Relaxed surfaces of ZrNbN (P4/nmm)

Miller indices refer to the conventional cell with roughly a = 3.3 Å, c = 8.1 Å. A slab's termination, or an adsorbate's site, needn't be the most stable one. Unless it was free, the lattice is the bulk crystal's, which may come from another functional.

A (001) slab with H added as an adsorbate (HN16Nb16Zr16), relaxed in r2SCAN with the first 24 atoms held:
49
Lattice="6.6495 0 0 0 6.6495 0 0 0 28.5293" pbc="T T F"
N 0.831 0.831 6.249
N 4.156 0.831 6.249
N 0.831 4.156 6.249
N 4.156 4.156 6.249
Zr 2.494 2.494 6.454
Zr 5.818 2.494 6.454
Zr 2.494 5.818 6.454
Zr 5.818 5.818 6.454
Nb 0.831 0.831 8.443
Nb 4.156 0.831 8.443
Nb 0.831 4.156 8.443
Nb 4.156 4.156 8.443
Nb 2.494 2.494 9.758
Nb 5.818 2.494 9.758
Nb 2.494 5.818 9.758
Nb 5.818 5.818 9.758
Zr 0.831 0.831 11.873
Zr 4.156 0.831 11.873
N 2.494 2.494 11.933
N 5.818 2.494 11.933
Zr 0.831 4.156 11.873
Zr 4.156 4.156 11.873
N 2.494 5.818 11.933
N 5.818 5.818 11.933
N 0.831 0.831 14.098
N 4.156 0.831 14.098
Zr 2.493 2.493 14.141
Zr 5.818 2.493 14.15
N 0.831 4.155 14.098
N 4.156 4.155 14.098
Zr 2.493 5.818 14.15
Zr 5.818 5.818 14.155
Nb 0.85 0.85 16.268
Nb 4.136 0.85 16.268
Nb 0.85 4.136 16.268
Nb 4.136 4.136 16.268
Nb 5.818 2.493 17.597
Nb 2.493 5.818 17.597
Nb 5.818 5.818 17.568
Nb 2.493 2.493 17.664
Zr 0.786 0.786 19.558
Zr 4.2 0.786 19.558
Zr 0.787 4.199 19.558
Zr 4.2 4.2 19.558
N 5.819 2.492 19.807
N 2.494 5.817 19.807
N 5.817 5.817 19.791
N 2.493 2.493 19.987
H 2.489 2.492 21.011

A (001) slab with H added as an adsorbate (HN16Nb16Zr16), relaxed in r2SCAN with the first 24 atoms held:
49
Lattice="6.6495 0 0 0 6.6495 0 0 0 28.5293" pbc="T T F"
N 0.831 0.831 6.249
N 4.156 0.831 6.249
N 0.831 4.156 6.249
N 4.156 4.156 6.249
Zr 2.494 2.494 6.454
Zr 5.818 2.494 6.454
Zr 2.494 5.818 6.454
Zr 5.818 5.818 6.454
Nb 0.831 0.831 8.443
Nb 4.156 0.831 8.443
Nb 0.831 4.156 8.443
Nb 4.156 4.156 8.443
Nb 2.494 2.494 9.758
Nb 5.818 2.494 9.758
Nb 2.494 5.818 9.758
Nb 5.818 5.818 9.758
Zr 0.831 0.831 11.873
Zr 4.156 0.831 11.873
N 2.494 2.494 11.933
N 5.818 2.494 11.933
Zr 0.831 4.156 11.873
Zr 4.156 4.156 11.873
N 2.494 5.818 11.933
N 5.818 5.818 11.933
N 0.831 0.831 14.074
N 4.156 0.831 14.093
N 0.831 4.156 14.093
N 4.156 4.156 14.106
Zr 2.494 2.494 14.162
Zr 5.818 2.494 14.162
Zr 2.494 5.818 14.162
Zr 5.818 5.818 14.162
Nb 0.831 0.831 16.252
Nb 4.156 0.831 16.275
Nb 0.831 4.156 16.275
Nb 4.156 4.156 16.297
Nb 2.484 2.484 17.582
Nb 5.828 2.484 17.582
Nb 2.484 5.828 17.582
Nb 5.828 5.828 17.582
Zr 4.156 0.831 19.593
Zr 0.831 4.156 19.593
Zr 4.156 4.156 19.593
N 2.503 2.503 19.748
N 5.809 2.503 19.748
N 2.503 5.809 19.748
N 5.809 5.809 19.748
Zr 0.831 0.831 19.858
H 0.831 0.831 21.76
